Relaxed structures from a DFT study of interstitial O near the interface of amorphous SiO2 on amorphous InGaZnO4

They can include metastable forms and reference structures, such as a clean host or a free molecule. Learned potentials proposed many of the starting structures, and made any amorphous part.

A periodic cell (Ga20In20O151Si35Zn20), relaxed in r2SCAN:
246
Lattice="11 0 0 0 11 0 0 0 26.3236" pbc="T T T"
O 6.944 4.491 0.01
O 4.754 10.223 0.039
O 7.611 9.967 0.192
Si 9.265 10.005 0.157
O 6.704 1.867 0.378
O 1.602 7.379 0.535
O 4.665 3.772 0.554
Zn 0.469 5.701 0.615
Ga 6.233 0.147 0.74
O 10.8 1.15 0.682
O 2.222 2.438 0.696
Zn 8.751 2.356 0.687
O 2.092 10.237 0.775
O 9.474 0.504 0.856
In 5.478 5.775 0.981
O 9.558 5.951 0.986
O 6.717 7.438 1.139
O 10.014 8.942 1.103
Ga 1.002 8.647 1.912
In 1.533 0.883 1.982
Zn 3.015 3.816 1.977
In 8.68 7.478 1.962
O 1.083 4.684 2.218
O 9.094 3.184 2.342
O 6.009 10.791 2.496
O 4.325 5.43 2.679
Zn 4.537 9.453 2.738
O 2.708 8.481 2.877
Ga 10.752 3.576 2.963
O 10.945 7.441 3.068
O 0.659 10.201 3.138
O 3.382 0.057 3.224
O 6.051 2.846 3.153
O 0.651 2.069 3.546
Zn 7.86 2.466 3.608
O 3.334 2.783 3.577
O 8.182 8.566 3.664
Ga 5.517 4.482 3.801
Zn 3.691 7.002 3.754
O 7.005 5.619 3.91
Zn 0.803 5.9 3.944
Zn 7.352 10.284 3.888
In 4.957 1.267 3.988
O 5.146 8.251 4.237
Ga 2.218 9.947 4.173
O 8.568 0.778 4.293
O 10.38 4.536 4.555
In 10.642 0.614 4.739
In 9.974 8.198 4.791
O 2.436 6.142 4.932
Zn 6.825 7.404 4.863
Ga 2.488 2.243 5.103
O 6.09 10.917 5.253
O 1.77 0.545 5.425
In 8.389 4.95 5.391
O 4.807 4.639 5.491
O 7.301 3.143 5.598
O 2.674 9.027 5.684
O 8.599 6.974 5.84
O 10.645 9.819 5.798
O 4.21 1.905 5.944
Zn 5.007 9.319 5.964
O 0.207 6.998 6.088
O 1.862 3.562 6.312
Ga 3.164 4.976 6.284
In 7.914 1.236 6.405
O 10.104 1.87 6.355
Zn 10.869 3.666 6.398
Ga 1.917 7.537 6.491
Ga 5.619 3.503 6.754
O 6.201 7.931 6.922
O 9.431 4.782 7.301
In 2.001 10.479 7.276
O 3.035 6.398 7.435
O 8.185 10.452 7.411
Ga 10.019 6.621 7.5
Ga 4.485 0.971 7.635
O 6.125 1.821 7.628
O 4.245 10.144 7.584
O 6.594 4.906 7.666
Zn 10.05 9.796 7.66
O 4.004 3.908 7.914
Ga 7.513 8.8 7.871
O 1.565 8.606 8.16
O 2.737 1.25 8.255
Zn 5.634 6.593 8.338
O 9.212 8.098 8.291
Zn 10.349 1.646 8.387
Ga 2.383 3.034 8.428
O 8.476 2.209 8.475
O 0.312 10.984 8.481
Ga 7.953 4.025 8.614
O 0.54 3.246 8.747
O 0.369 6.139 8.768
Ga 6.789 1.469 9.441
In 2.284 6.962 9.389
O 4.353 7.628 9.482
O 6.842 9.098 9.578
O 5.024 0.709 9.708
Ga 10.768 4.672 9.667
In 4.758 9.61 9.737
Zn 4.825 4.11 9.842
O 6.611 3.303 9.935
O 8.936 4.894 9.94
Zn 0.921 9.647 9.993
O 3.11 3.051 10.239
O 6.272 6.101 10.425
O 3.469 5.57 10.58
O 2.832 10.111 10.731
O 7.668 0.697 10.87
In 3.128 1.127 10.932
In 8.353 9.62 10.891
O 10.3 10.324 10.854
O 1.376 7.999 11.078
Ga 7.915 5.849 11.218
O 0.527 4.976 11.326
Ga 4.771 6.735 11.311
O 9.767 2.523 11.411
Zn 2.357 4.276 11.527
O 8.958 7.302 11.654
Ga 10.564 0.896 11.815
In 7.74 2.676 11.811
O 1.263 1.593 11.945
O 4.754 8.504 12.031
O 5.713 2.514 12.35
In 0.132 6.909 12.343
Zn 10.572 3.837 12.614
O 7.605 4.654 12.593
In 2.689 8.939 12.712
O 7.565 9.472 12.816
O 3.598 1.108 13.021
O 4.562 5.724 13.072
O 9.916 0.062 13.4
O 2.18 6.874 13.386
Si 5.096 1.534 13.521
O 2.443 4.175 13.457
Zn 8.504 7.896 13.542
Ga 5.748 9.197 13.517
O 5.92 0.132 13.65
O 10.235 5.501 13.643
Zn 7.899 0.217 13.67
O 10.398 8.396 13.685
O 1.362 10.169 13.746
In 5.943 4.218 13.89
Si 3.109 5.63 13.888
In 1.899 2.024 13.961
O 8.209 2.105 14.001
O 10.852 2.681 14.139
Si 10.826 9.893 14.131
O 6.634 7.747 14.383
O 4.071 9.213 14.503
O 5.072 2.528 14.771
Si 9.457 2.547 14.968
Si 9.751 5.455 15.185
O 8.645 6.649 15.403
O 9.084 4.027 15.531
O 6.349 5.295 15.533
O 3.417 5.654 15.479
Si 6.991 6.728 15.609
O 10.365 10.031 15.696
O 2.124 2.033 15.939
O 0.027 5.692 16.135
Si 4.045 9.691 16.069
O 9.705 1.549 16.212
O 5.377 10.584 16.271
O 2.737 10.527 16.491
O 7.895 10.748 16.482
Si 9.498 0.005 16.646
Si 3.592 5.119 17.002
O 6.64 7.415 17.027
Si 2.473 1.02 17.11
O 4.4 3.745 17.052
O 4.199 8.461 17.095
Si 6.507 0.18 17.235
O 6.317 1.782 17.372
O 2.095 4.949 17.622
Si 0.578 5.502 17.628
Si 4.969 2.527 17.915
Si 5.251 7.503 17.861
O 3.79 1.421 17.99
O 4.453 6.111 17.962
O 1.26 0.974 18.18
O 9.936 10.758 18.175
O 0.552 6.979 18.302
O 10.606 4.519 18.481
O 6.446 10.545 18.728
Si 10.933 0.713 19.029
O 10.07 2.056 19.311
O 5.731 8.075 19.311
O 5.372 3.087 19.393
O 2.598 8.062 19.622
Si 1.139 7.362 19.741
Si 10.363 3.567 19.763
Si 5.851 9.601 19.887
O 4.323 9.947 20.321
O 0.338 0.028 20.427
O 3.151 4.066 20.387
O 0.159 8.397 20.508
Si 4.727 3.86 20.636
O 1.302 6.019 20.617
O 0.689 3.491 20.678
O 9.147 4.139 20.698
O 5.33 5.354 20.858
Si 3.339 8.793 20.87
Si 1.798 4.564 21.087
O 6.702 9.758 21.248
Si 0.632 9.727 21.317
O 2.191 9.544 21.726
O 4.084 7.639 21.751
O 4.952 3.01 21.997
Si 5.066 6.393 22.068
Si 8.836 3.983 22.275
O 6.527 6.974 22.421
O 7.529 3.075 22.513
O 1.988 4.658 22.683
O 10.846 9.869 22.701
O 6.066 0.84 22.848
Si 6.751 10.374 22.762
Si 6.105 2.441 22.969
O 10.152 3.403 23.007
O 8.588 5.436 23.037
O 8.94 8.09 22.963
O 8.336 10.659 23.024
O 4.436 5.534 23.325
Si 7.885 6.909 23.25
Si 9.454 9.576 23.407
Si 3.001 4.972 23.885
O 6.152 9.377 23.862
O 5.789 2.893 24.497
Si 10.594 3.376 24.572
O 0.809 2.332 24.727
O 3.065 3.586 24.742
O 2.418 6.218 24.757
O 7.582 6.909 24.852
O 2.873 8.961 25.036
O 9.76 9.727 24.99
O 2.973 0.807 25.121
O 10.907 4.868 25.181
O 9.159 3.076 25.319
Si 2.291 2.293 25.396
In 8.737 5.242 25.589
Si 2.796 7.467 25.716
In 6.163 8.42 25.654
Si 3.147 10.353 25.872
Si 5.95 3.204 26.074
O 4.355 7.215 26.198

A periodic cell (Ga20In20O151Si35Zn20), relaxed in r2SCAN:
246
Lattice="11 0 0 0 11 0 0 0 26.3236" pbc="T T T"
O 6.918 4.546 0.005
Si 9.341 10.015 0.114
O 7.652 9.938 0.191
O 9.798 0.481 0.424
O 6.809 1.903 0.427
O 2.117 2.931 0.528
O 4.669 3.72 0.544
O 1.545 7.508 0.534
Zn 9.019 2.147 0.574
Zn 0.478 5.755 0.62
Ga 6.353 0.173 0.746
In 5.422 5.797 0.905
O 2.308 10.574 0.856
O 9.566 5.987 0.987
O 0.855 2.338 1.055
O 6.687 7.439 1.129
O 10.005 8.974 1.198
In 8.641 7.503 1.956
Ga 0.865 8.63 2
Zn 3.049 3.981 2.086
O 9.229 3.068 2.242
In 1.876 0.951 2.314
O 1.147 4.801 2.284
O 6.04 10.769 2.492
O 4.37 5.41 2.689
Zn 4.601 9.372 2.766
Ga 10.88 3.512 2.866
O 2.643 8.423 2.893
O 10.886 7.426 3.141
O 6.064 2.827 3.178
O 0.718 10.24 3.156
O 3.196 2.48 3.345
O 3.511 10.874 3.439
Zn 7.919 2.442 3.46
O 8.143 8.523 3.708
O 0.679 2.094 3.789
Ga 5.621 4.497 3.8
Zn 3.651 6.97 3.783
O 7.072 5.622 3.9
Zn 7.385 10.268 3.885
In 5.032 1.212 4.024
Zn 0.755 5.885 4.018
Ga 2.215 9.808 4.242
O 8.576 0.78 4.261
O 5.137 8.184 4.264
O 10.376 4.474 4.509
In 10.628 0.554 4.777
Zn 6.822 7.369 4.913
In 9.912 8.148 4.853
O 2.432 6.078 4.958
Ga 2.419 2.164 5.075
O 6.152 10.881 5.297
O 4.793 4.572 5.447
In 8.444 4.899 5.368
O 1.766 0.442 5.462
O 7.294 3.142 5.604
O 2.693 8.919 5.748
O 10.639 9.758 5.822
O 4.16 1.871 5.867
O 8.574 6.912 5.896
Zn 5.008 9.286 5.982
O 0.187 6.932 6.109
O 1.859 3.509 6.288
Zn 10.863 3.6 6.346
Ga 3.168 4.921 6.302
In 7.894 1.216 6.388
O 10.077 1.814 6.388
Ga 1.889 7.464 6.546
Ga 5.66 3.526 6.753
O 6.203 7.922 6.949
O 9.44 4.728 7.308
In 2.009 10.426 7.314
O 8.202 10.443 7.422
O 3.005 6.323 7.477
Ga 9.998 6.572 7.532
Ga 4.46 0.977 7.585
O 6.093 1.822 7.604
O 4.251 10.143 7.583
O 6.589 4.915 7.69
Zn 10.058 9.768 7.693
O 4.003 3.859 7.888
Ga 7.517 8.801 7.89
O 2.733 1.23 8.24
O 1.545 8.565 8.191
O 9.206 8.072 8.305
Zn 10.324 1.615 8.404
Ga 2.367 3.004 8.424
Zn 5.665 6.601 8.395
O 8.445 2.189 8.483
O 0.314 10.959 8.509
Ga 7.958 4.013 8.616
O 0.533 3.211 8.756
O 0.36 6.118 8.793
Ga 6.767 1.469 9.434
In 2.281 6.935 9.423
O 4.342 7.63 9.498
O 6.841 9.103 9.594
O 5.012 0.71 9.715
Ga 10.774 4.638 9.678
In 4.756 9.614 9.744
Zn 4.809 4.088 9.831
O 6.596 3.304 9.934
O 8.94 4.882 9.945
Zn 0.912 9.639 10.025
O 3.095 3.041 10.23
O 6.296 6.135 10.431
O 3.499 5.548 10.593
O 2.828 10.11 10.745
O 7.65 0.703 10.866
In 8.341 9.644 10.912
O 10.296 10.325 10.887
In 3.133 1.124 10.95
O 1.381 7.993 11.096
Ga 7.931 5.85 11.225
O 0.541 4.967 11.332
Ga 4.786 6.735 11.325
O 9.766 2.515 11.417
Zn 2.368 4.263 11.54
O 8.967 7.304 11.669
Ga 10.571 0.897 11.845
In 7.735 2.665 11.813
O 1.269 1.599 11.966
O 4.765 8.508 12.039
O 5.71 2.522 12.361
In 0.132 6.91 12.354
Zn 10.57 3.835 12.61
O 7.607 4.647 12.588
In 2.698 8.938 12.726
O 7.578 9.485 12.843
O 3.601 1.112 13.04
O 4.576 5.732 13.083
O 9.923 0.067 13.434
O 2.19 6.873 13.394
Si 5.1 1.541 13.535
O 2.464 4.175 13.469
Ga 5.759 9.204 13.523
O 10.223 5.501 13.633
Zn 8.512 7.901 13.553
O 5.929 0.143 13.659
Zn 7.907 0.218 13.746
O 10.407 8.397 13.708
O 1.37 10.169 13.757
In 5.954 4.221 13.899
Si 3.123 5.634 13.899
In 1.908 2.034 13.986
O 8.218 2.118 14.015
O 10.862 2.697 14.141
Si 10.838 9.893 14.154
O 6.636 7.752 14.396
O 4.081 9.228 14.501
O 5.074 2.535 14.785
Si 9.471 2.563 14.974
Si 9.761 5.466 15.18
O 8.655 6.658 15.405
O 9.099 4.041 15.544
O 6.362 5.295 15.542
O 3.432 5.663 15.488
Si 7.001 6.731 15.618
O 10.388 10.039 15.724
O 2.093 2.026 15.971
O 0.054 5.715 16.1
Si 4.06 9.704 16.067
O 9.736 1.568 16.217
O 5.387 10.605 16.27
O 7.906 10.79 16.432
O 2.748 10.528 16.493
Si 9.512 0.028 16.649
Si 3.599 5.139 17.017
O 6.662 7.411 17.043
Si 2.471 1.01 17.132
O 4.395 3.759 17.078
O 4.229 8.467 17.078
Si 6.525 0.207 17.219
O 6.319 1.804 17.376
O 2.095 4.983 17.628
Si 0.588 5.566 17.605
Si 4.968 2.535 17.932
Si 5.269 7.52 17.867
O 3.794 1.424 17.996
O 4.458 6.134 17.975
O 1.279 0.922 18.224
O 0.581 7.071 18.22
O 9.907 10.801 18.191
O 10.584 4.624 18.467
O 6.512 10.557 18.704
Si 10.918 0.745 19.046
O 10.109 2.13 19.262
O 5.743 8.114 19.311
O 5.365 3.079 19.417
O 2.612 8.229 19.526
Si 10.348 3.646 19.731
Si 1.187 7.464 19.65
Si 5.902 9.641 19.878
O 4.381 10.04 20.301
O 0.244 0.082 20.477
O 3.14 4.001 20.45
O 1.438 6.1 20.465
O 0.19 8.443 20.468
O 0.656 3.619 20.669
Si 4.727 3.858 20.663
O 9.103 4.162 20.658
O 5.275 5.381 20.817
Si 3.351 8.909 20.805
Si 1.805 4.655 21.05
O 6.766 9.794 21.228
Si 0.618 9.764 21.319
O 4.072 7.718 21.657
O 2.201 9.649 21.67
O 5.002 3.043 22.034
Si 5.05 6.474 21.987
Si 8.825 3.99 22.241
O 6.525 7.008 22.323
O 7.578 3.012 22.502
O 1.932 4.877 22.643
O 10.86 9.812 22.727
O 8.937 8.027 22.832
Si 6.785 10.359 22.766
O 6.098 0.826 22.857
Si 6.147 2.426 22.989
O 10.177 3.484 22.957
O 8.515 5.411 23.014
O 8.364 10.594 23.11
Si 7.853 6.9 23.193
O 4.418 5.68 23.278
Si 9.464 9.457 23.416
Si 2.967 5.189 23.826
O 6.124 9.335 23.804
O 5.849 2.87 24.522
Si 10.611 3.481 24.519
O 0.822 2.406 24.624
O 3.089 3.77 24.627
O 2.41 6.426 24.723
O 7.555 6.92 24.798
O 9.716 9.356 25.002
O 3.066 1.037 25.129
O 2.854 9.163 25.119
Si 2.311 2.482 25.226
O 10.956 4.951 25.156
O 9.2 3.171 25.297
In 8.725 5.28 25.601
In 6.208 8.475 25.641
Si 2.762 7.644 25.744
Si 3.256 10.568 25.892
Si 6.007 3.194 26.1
O 4.31 7.336 26.244
O 4.869 10.372 26.261

A periodic cell (Ga20In20O151Si35Zn20), relaxed in r2SCAN:
246
Lattice="11 0 0 0 11 0 0 0 26.3236" pbc="T T T"
O 7.633 9.997 0.143
Si 9.327 10.102 0.086
Zn 0.32 5.999 0.287
O 9.775 0.584 0.368
O 6.728 1.914 0.375
O 1.508 7.558 0.446
Zn 8.834 2.168 0.588
O 4.668 3.765 0.553
Ga 6.297 0.18 0.721
O 2.233 2.505 0.723
O 9.446 6.195 0.786
O 2.143 10.48 0.787
In 5.416 5.847 0.887
O 6.591 7.56 1.14
O 9.994 9.091 1.197
O 0.553 4.596 1.681
In 8.588 7.63 1.881
Ga 0.908 8.694 1.924
Zn 3.248 3.78 1.969
In 1.909 1.014 2.192
O 8.904 3.207 2.202
O 1.734 4.957 2.499
O 6.099 10.793 2.482
O 4.474 5.439 2.694
Zn 4.689 9.347 2.709
O 2.71 8.42 2.815
Ga 10.54 3.565 2.875
O 10.952 7.441 3.079
O 0.764 10.239 3.139
O 5.982 2.839 3.178
O 0.422 2.024 3.286
O 3.554 10.877 3.301
O 3.175 2.454 3.45
Zn 7.814 2.421 3.535
Zn 3.699 6.964 3.7
O 8.173 8.544 3.696
Ga 5.663 4.531 3.813
O 7.118 5.644 3.95
Zn 7.416 10.283 3.89
In 5.031 1.183 4.015
Zn 0.838 5.941 4.039
Ga 2.29 9.809 4.124
O 8.589 0.797 4.276
O 5.169 8.206 4.261
O 10.403 4.532 4.487
In 10.688 0.614 4.666
In 9.99 8.191 4.783
Zn 6.865 7.404 4.911
O 2.514 6.198 5.004
Ga 2.603 2.23 5.196
O 6.164 10.877 5.284
O 1.785 0.587 5.39
In 8.451 4.941 5.422
O 4.829 4.587 5.459
O 7.334 3.141 5.572
O 2.705 9.037 5.707
O 10.621 9.84 5.773
O 4.303 1.905 5.938
O 8.661 6.971 5.893
Zn 5.038 9.305 5.971
O 0.262 7.003 6.081
O 10.159 1.874 6.314
O 1.921 3.596 6.275
Zn 10.931 3.659 6.348
Ga 3.236 5.005 6.315
In 7.976 1.237 6.385
Ga 1.976 7.532 6.514
Ga 5.678 3.491 6.737
O 6.248 7.932 6.939
In 2.029 10.501 7.241
O 9.515 4.771 7.296
O 3.104 6.411 7.484
Ga 10.051 6.643 7.488
O 8.204 10.489 7.473
O 6.183 1.818 7.621
O 6.647 4.905 7.643
Zn 10.077 9.825 7.648
O 4.279 10.144 7.587
Ga 4.546 0.963 7.676
O 4.057 3.914 7.913
Ga 7.554 8.815 7.893
O 2.78 1.276 8.204
O 1.609 8.627 8.163
Zn 5.657 6.6 8.346
O 9.259 8.125 8.303
Zn 10.41 1.671 8.351
O 0.357 0.003 8.461
O 8.536 2.221 8.456
Ga 2.443 3.05 8.459
Ga 7.996 4.024 8.61
O 0.603 3.263 8.745
O 0.404 6.166 8.761
Ga 6.86 1.459 9.418
In 2.31 6.981 9.408
O 4.384 7.637 9.505
Ga 10.804 4.692 9.644
O 6.872 9.079 9.6
O 5.065 0.717 9.694
In 4.792 9.616 9.749
O 6.663 3.293 9.925
Zn 4.884 4.125 9.861
O 8.97 4.92 9.921
Zn 0.956 9.665 9.973
O 3.171 3.051 10.253
O 6.275 6.065 10.42
O 3.486 5.574 10.586
O 2.866 10.127 10.736
O 10.334 10.335 10.838
O 7.702 0.69 10.863
In 8.392 9.611 10.903
In 3.166 1.134 10.963
O 1.396 8.021 11.083
Ga 7.934 5.848 11.207
O 0.55 4.988 11.313
Ga 4.788 6.74 11.316
O 9.781 2.533 11.398
Zn 2.377 4.277 11.527
O 8.962 7.311 11.65
Ga 10.585 0.908 11.798
In 7.752 2.666 11.813
O 1.285 1.611 11.941
O 4.777 8.509 12.035
O 5.718 2.52 12.342
In 0.15 6.92 12.337
Zn 10.581 3.851 12.593
O 7.622 4.654 12.582
In 2.705 8.948 12.717
O 7.587 9.476 12.825
O 3.611 1.119 13.048
O 4.578 5.73 13.075
O 9.932 0.075 13.383
O 2.195 6.878 13.38
Si 5.115 1.546 13.528
O 2.459 4.179 13.457
Zn 8.515 7.896 13.548
Ga 5.763 9.208 13.519
O 5.938 0.142 13.639
O 10.235 5.515 13.624
Zn 7.918 0.216 13.69
O 10.411 8.408 13.673
O 1.373 10.182 13.744
In 5.965 4.23 13.888
Si 3.122 5.635 13.888
In 1.901 2.036 13.97
O 8.218 2.112 13.992
O 10.86 2.703 14.125
Si 10.836 9.905 14.121
O 6.635 7.762 14.396
O 4.075 9.228 14.492
O 5.105 2.542 14.775
Si 9.466 2.563 14.954
Si 9.757 5.468 15.168
O 8.652 6.663 15.39
O 9.086 4.042 15.514
O 6.36 5.304 15.535
O 3.422 5.661 15.479
Si 6.997 6.739 15.616
O 10.357 10.044 15.681
O 2.096 2.026 15.952
O 0.037 5.705 16.109
Si 4.045 9.704 16.059
O 9.717 1.565 16.196
O 5.366 10.616 16.248
O 7.885 10.782 16.44
O 2.728 10.522 16.487
Si 9.491 0.024 16.627
Si 3.585 5.131 17.005
O 6.653 7.412 17.042
Si 2.457 1.01 17.119
O 4.384 3.752 17.061
O 4.221 8.472 17.075
Si 6.5 0.201 17.215
O 6.306 1.799 17.376
O 2.083 4.969 17.617
Si 0.57 5.534 17.612
Si 4.952 2.53 17.922
Si 5.255 7.513 17.862
O 3.779 1.418 17.985
O 4.445 6.127 17.959
O 1.255 0.943 18.201
O 9.906 10.78 18.16
O 0.551 7.024 18.257
O 10.574 4.575 18.465
O 6.45 10.542 18.694
Si 10.9 0.731 19.025
O 10.062 2.097 19.259
O 5.718 8.093 19.314
O 5.339 3.078 19.407
O 2.578 8.163 19.565
Si 10.31 3.609 19.735
Si 1.146 7.413 19.693
Si 5.859 9.623 19.877
O 4.338 9.993 20.321
O 0.239 0.056 20.444
O 3.072 3.97 20.372
O 1.366 6.059 20.538
O 0.148 8.414 20.482
Si 4.651 3.838 20.638
O 0.603 3.566 20.691
O 9.066 4.144 20.653
O 5.181 5.36 20.829
Si 3.307 8.866 20.838
Si 1.764 4.594 21.061
O 6.738 9.803 21.214
Si 0.58 9.748 21.311
O 4.003 7.681 21.715
O 2.156 9.623 21.684
O 4.892 3.017 22.012
Si 4.979 6.431 22.021
Si 8.768 3.976 22.234
O 6.464 6.99 22.28
O 7.475 3.055 22.474
O 1.954 4.733 22.654
O 10.798 9.831 22.701
Si 6.731 10.376 22.748
O 6.046 0.84 22.834
O 8.877 8.045 22.829
Si 6.058 2.438 22.962
O 10.083 3.389 22.965
O 8.474 5.419 22.996
O 8.303 10.607 23.119
Si 7.787 6.913 23.157
O 4.386 5.616 23.323
Si 9.414 9.477 23.409
O 6.04 9.361 23.774
Si 2.929 5.103 23.873
O 5.756 2.892 24.491
Si 10.543 3.485 24.523
O 2.34 6.399 24.678
O 7.441 6.948 24.75
O 0.744 2.451 24.823
O 2.979 3.76 24.792
O 10.815 5.04 24.958
O 2.849 9.137 25.035
O 9.701 9.4 24.991
O 2.982 0.97 25.07
O 9.148 3.211 25.34
Si 2.259 2.42 25.427
In 8.632 5.304 25.489
In 6.14 8.512 25.605
Si 2.741 7.629 25.665
Si 3.164 10.532 25.858
Si 5.955 3.223 26.059
O 4.279 7.31 26.165
O 6.859 4.58 26.262
O 4.776 10.354 26.32

A periodic cell (Ga20In20O151Si35Zn20), relaxed in r2SCAN:
246
Lattice="11 0 0 0 11 0 0 0 26.3236" pbc="T T T"
O 7.021 4.511 0.029
O 4.702 10.321 0.047
Si 9.296 10.082 0.104
O 7.601 9.979 0.194
O 6.695 1.896 0.337
O 1.53 2.547 0.253
O 9.745 0.556 0.417
O 4.692 3.894 0.376
Zn 8.846 2.179 0.505
Zn 0.509 5.676 0.513
O 1.578 7.409 0.546
Ga 6.236 0.178 0.714
O 2.059 10.382 0.81
In 5.469 5.775 0.929
O 9.624 6.016 0.894
O 2.732 2.379 1.096
O 6.718 7.432 1.14
O 10.012 9.043 1.163
In 8.713 7.519 1.894
Ga 0.933 8.682 1.89
O 9.076 3.192 2.139
O 1.068 4.698 2.211
In 1.916 0.885 2.297
Zn 2.967 3.958 2.284
O 6.042 10.79 2.486
O 4.357 5.374 2.707
Zn 4.646 9.364 2.741
Ga 10.702 3.557 2.862
O 2.731 8.417 2.85
O 10.935 7.44 3.073
O 6.029 2.81 3.162
O 0.75 10.178 3.188
O 0.474 1.968 3.334
Zn 7.886 2.425 3.413
O 3.519 10.892 3.408
O 3.215 2.564 3.661
O 8.174 8.52 3.659
Ga 5.6 4.468 3.825
Zn 3.696 6.959 3.777
Zn 7.416 10.27 3.837
O 7.052 5.595 3.926
Zn 0.776 5.886 3.941
In 5.04 1.208 4.065
O 8.579 0.801 4.236
Ga 2.263 9.756 4.194
O 5.16 8.193 4.278
O 10.371 4.47 4.507
In 10.661 0.586 4.698
In 9.958 8.164 4.792
O 2.436 6.064 4.922
Zn 6.863 7.377 4.873
Ga 2.597 2.161 5.328
O 6.191 10.857 5.28
In 8.409 4.891 5.406
O 1.759 0.525 5.466
O 4.807 4.556 5.487
O 7.285 3.113 5.6
O 2.695 8.958 5.747
O 10.581 9.807 5.782
O 8.617 6.92 5.857
O 4.308 1.842 6.026
Zn 5.068 9.293 6.004
O 0.215 6.965 6.081
O 10.122 1.838 6.334
Ga 3.191 4.958 6.301
In 7.937 1.207 6.369
O 1.89 3.537 6.383
Zn 10.89 3.627 6.354
Ga 1.9 7.496 6.548
Ga 5.66 3.47 6.782
O 6.246 7.916 6.959
O 9.479 4.741 7.3
In 2.049 10.455 7.306
O 3.043 6.367 7.452
Ga 10.021 6.595 7.497
O 8.196 10.482 7.499
O 4.276 10.116 7.615
O 6.19 1.788 7.666
O 6.633 4.886 7.677
Zn 10.067 9.8 7.661
Ga 4.551 0.934 7.757
O 4.048 3.888 7.942
Ga 7.542 8.807 7.909
O 1.575 8.583 8.187
O 2.775 1.243 8.276
O 9.241 8.09 8.286
Zn 10.393 1.635 8.372
Zn 5.689 6.58 8.377
O 8.535 2.203 8.492
Ga 2.42 3.029 8.48
O 0.347 10.967 8.482
Ga 7.992 4.003 8.629
O 0.58 3.216 8.802
O 0.39 6.125 8.761
Ga 6.883 1.438 9.444
In 2.302 6.939 9.416
O 4.37 7.608 9.498
O 6.872 9.059 9.624
O 5.074 0.683 9.735
Ga 10.795 4.66 9.669
In 4.793 9.58 9.796
Zn 4.875 4.089 9.872
O 8.963 4.909 9.939
O 6.66 3.276 9.951
Zn 0.935 9.635 10.002
O 3.162 3.034 10.277
O 6.279 6.068 10.431
O 3.483 5.552 10.598
O 2.854 10.101 10.755
O 7.704 0.673 10.904
In 8.385 9.592 10.932
O 10.324 10.318 10.865
In 3.146 1.112 10.968
O 1.393 7.995 11.089
Ga 7.932 5.842 11.225
O 0.556 4.976 11.328
Ga 4.784 6.719 11.326
O 9.774 2.522 11.418
Zn 2.379 4.259 11.551
O 8.956 7.312 11.658
Ga 10.573 0.896 11.818
In 7.747 2.665 11.836
O 1.275 1.593 11.959
O 4.777 8.498 12.039
In 0.145 6.909 12.345
O 5.715 2.514 12.364
Zn 10.589 3.833 12.603
O 7.607 4.653 12.599
In 2.7 8.937 12.733
O 7.585 9.466 12.856
O 3.606 1.104 13.054
O 4.577 5.721 13.081
O 9.927 0.064 13.407
O 2.193 6.873 13.391
Si 5.107 1.533 13.541
O 2.459 4.174 13.482
Ga 5.765 9.194 13.534
O 10.206 5.502 13.605
Zn 8.515 7.883 13.566
O 5.934 0.132 13.654
Zn 7.912 0.216 13.705
O 10.411 8.395 13.688
O 1.369 10.17 13.764
In 5.955 4.217 13.909
Si 3.123 5.633 13.9
In 1.901 2.018 13.984
O 8.219 2.112 14.016
O 10.864 2.693 14.139
Si 10.832 9.893 14.142
O 6.627 7.736 14.403
O 4.081 9.217 14.506
O 5.089 2.526 14.791
Si 9.474 2.557 14.974
Si 9.764 5.464 15.159
O 8.657 6.654 15.397
O 9.11 4.039 15.537
O 3.446 5.681 15.485
O 6.37 5.285 15.556
Si 7.003 6.723 15.627
O 10.352 10.028 15.703
O 2.084 2.004 15.966
O 0.077 5.729 16.048
Si 4.056 9.691 16.075
O 9.725 1.553 16.211
O 5.373 10.606 16.273
O 2.736 10.505 16.502
O 7.886 10.78 16.473
Si 9.493 0.015 16.65
Si 3.602 5.146 17.01
Si 2.459 0.992 17.132
O 4.365 3.747 17.051
O 6.674 7.408 17.052
O 4.237 8.455 17.087
Si 6.5 0.201 17.242
O 6.303 1.802 17.39
O 2.097 5.023 17.617
Si 0.581 5.572 17.564
Si 4.943 2.535 17.92
Si 5.28 7.509 17.877
O 3.78 1.413 17.991
O 4.482 6.115 17.975
O 1.268 0.919 18.223
O 0.515 7.061 18.209
O 9.914 10.776 18.183
O 10.584 4.586 18.374
O 6.45 10.553 18.728
Si 10.902 0.744 19.036
O 10.07 2.119 19.22
O 5.737 8.094 19.327
O 5.313 3.106 19.398
O 2.545 8.175 19.531
Si 1.092 7.462 19.65
Si 10.322 3.643 19.657
Si 5.849 9.624 19.899
O 4.316 9.979 20.308
O 3.096 4.13 20.395
O 0.107 8.484 20.424
O 0.226 0.113 20.482
O 9.056 4.213 20.517
O 1.271 6.117 20.516
O 0.624 3.604 20.606
Si 4.667 3.885 20.637
O 5.301 5.369 20.849
Si 3.281 8.852 20.813
Si 1.73 4.671 21.038
Si 0.563 9.775 21.307
O 6.692 9.791 21.259
O 3.97 7.648 21.673
O 2.138 9.61 21.67
O 4.862 3.014 21.989
Si 4.977 6.433 22.025
Si 8.717 4.04 22.088
O 7.455 3.069 22.292
O 6.399 7.064 22.414
O 1.868 4.822 22.639
O 10.8 9.823 22.711
O 6.042 0.862 22.837
O 10.044 3.496 22.809
O 8.849 8.076 22.817
Si 6.73 10.397 22.782
Si 6.079 2.466 22.9
O 8.434 5.453 22.874
O 8.314 10.648 23.085
Si 7.792 6.921 23.173
O 4.348 5.573 23.275
Si 9.399 9.5 23.4
Si 2.923 5.014 23.837
O 6.087 9.416 23.873
O 0.677 2.27 24.314
O 5.886 2.98 24.422
Si 10.509 3.398 24.352
O 2.989 3.539 24.546
O 2.417 6.206 24.831
O 7.563 6.899 24.79
O 2.878 0.816 25.023
Si 2.115 2.26 25.048
O 9.648 9.418 24.987
O 10.913 4.836 25.05
O 2.812 9.008 25.088
O 9.124 3.101 25.17
In 8.757 5.251 25.544
Si 2.788 7.504 25.746
In 6.215 8.445 25.65
Si 3.103 10.421 25.885
Si 6.006 3.261 26.009
O 4.351 7.287 26.223
